Relaxed structures: GaAs0.0625Sb0.9375/In0.1875Al0.8125As0.8125Sb0.1875 on AlAs0.375Sb0.625(001)

Each layer is strained to the substrate's lattice, and an alloy is one quasirandom cell.

Bulk In0.1875Al0.8125As0.8125Sb0.1875, strained in its (001) plane (13 Al, 13 As, 3 In and 3 Sb atoms), relaxed in r2SCAN+rVV10:
32
Lattice="8.4527 0 0 0 8.4527 0 0 0 11.3545" pbc="T T T"
In 0.095 0.004 0.629
Al 4.134 8.436 0.603
In 0.022 4.226 0.736
Al 4.2 4.245 0.711
As 2.231 4.246 2.187
As 6.222 4.254 2.179
As 2.244 8.438 2.168
Sb 6.233 8.444 2.158
Al 2.26 2.126 3.471
Al 2.172 6.331 3.547
Al 6.186 2.215 3.574
Al 6.298 6.262 3.647
Sb 0.027 2.055 4.88
As 0.039 6.389 4.875
As 4.185 2.148 5.026
As 4.197 6.309 5.013
Al 4.132 8.446 6.321
Al 4.198 4.237 6.423
Al 0.113 8.345 6.382
In 0.017 4.305 6.489
As 2.147 8.432 7.821
Sb 6.323 8.436 7.807
As 2.236 4.236 7.897
As 6.211 4.239 7.888
Al 2.153 2.12 9.186
Al 2.167 6.326 9.206
Al 6.291 2.195 9.279
Al 6.277 6.256 9.301
As 0.025 2.153 10.471
As 0.024 6.302 10.475
As 4.188 2.135 10.662
As 4.187 6.316 10.66

A superlattice of the two layers (19 Al, 21 As, 24 Ga, 5 In and 27 Sb atoms), relaxed in r2SCAN:
96
Lattice="8.4527 0 0 0 8.4527 0 0 0 35.5729" pbc="T T T"
Ga 4.191 4.234 0.757
Ga 0.04 4.328 0.784
Ga 0.092 8.354 0.826
Ga 4.15 8.437 0.808
Sb 2.123 4.246 2.34
Sb 6.336 4.248 2.276
As 2.124 8.426 2.272
Sb 6.342 8.427 2.291
Ga 2.11 1.999 3.733
Ga 6.35 2.114 3.801
Ga 2.136 6.449 3.779
Ga 6.319 6.336 3.852
Sb 0.019 2.092 5.333
Sb 4.215 2.092 5.326
Sb 0.017 6.358 5.342
Sb 4.21 6.36 5.385
Ga 4.23 0.016 6.923
Ga 8.451 0.001 6.906
Ga 0.02 4.223 6.878
Ga 4.209 4.211 6.896
Sb 2.107 0.005 8.456
Sb 6.347 0.006 8.455
Sb 2.107 4.222 8.459
Sb 6.348 4.223 8.452
Ga 2.104 2.113 10.008
Ga 6.348 2.096 10.021
Ga 2.106 6.341 10.001
Ga 6.347 6.359 10.014
Sb 4.216 6.365 11.55
Sb 0.01 2.093 11.58
Sb 4.216 2.092 11.551
Sb 0.011 6.364 11.58
Ga 4.241 4.229 13.05
Ga 8.435 4.225 13.09
Ga 0.092 0.006 13.192
Ga 4.135 0.003 13.154
As 2.134 0.007 14.63
Sb 6.319 0.007 14.643
Sb 2.13 4.226 14.575
Sb 6.318 4.225 14.643
Ga 2.135 6.41 16.05
Ga 2.151 2.052 16.068
Ga 6.292 2.11 16.205
Ga 6.307 6.349 16.185
Sb 0.036 2.115 17.609
Sb 0.036 6.347 17.61
Sb 4.176 6.33 17.71
Sb 4.176 2.13 17.767
Al 4.106 8.427 19.285
In 0.11 0.007 19.371
In 0.017 4.229 19.397
Al 4.205 4.262 19.374
Sb 6.214 8.441 20.84
As 2.23 4.254 20.854
As 6.223 4.262 20.852
As 2.254 8.435 20.889
Al 2.265 2.138 22.158
Al 6.175 2.218 22.248
Al 2.173 6.323 22.244
Al 6.293 6.263 22.332
Sb 0.022 2.056 23.549
As 0.036 6.385 23.558
As 4.186 2.154 23.71
As 4.198 6.303 23.7
Al 4.132 8.445 24.998
Al 4.201 4.236 25.106
Al 0.112 8.345 25.054
In 0.015 4.3 25.169
As 2.146 8.432 26.491
Sb 6.323 8.437 26.481
As 2.237 4.235 26.573
As 6.211 4.238 26.568
Al 2.156 2.119 27.859
Al 2.167 6.325 27.877
Al 6.289 2.194 27.952
Al 6.276 6.255 27.974
As 0.026 2.155 29.134
As 0.025 6.296 29.139
As 4.189 2.131 29.337
As 4.187 6.317 29.334
In 0.092 0.003 30.633
Al 4.136 8.435 30.637
Al 4.199 4.243 30.737
In 0.026 4.222 30.76
As 2.232 4.24 32.216
As 6.224 4.249 32.2
As 2.227 8.433 32.176
Sb 6.25 8.44 32.179
Al 2.247 2.106 33.485
Al 6.201 2.206 33.592
Al 2.16 6.34 33.56
Al 6.314 6.259 33.662
Sb 0.033 2.115 34.935
As 0.044 6.338 34.92
As 4.185 2.108 35.005
As 4.198 6.339 34.988
